Relaxed crystal structures

Lu2Ru2O7 (Fd-3m), relaxed in r2SCAN+U:
{"group": "Fd-3m", "origin": 2, "cell": {"a": 10.063}, "sites": [["Lu", "16c", 0, 0, 0], ["Ru", "16d", 0.5, 0.5, 0.5], ["O", "8a", 0.125, 0.125, 0.125], ["O", "48f", 0.4104, 0.125, 0.125]]}
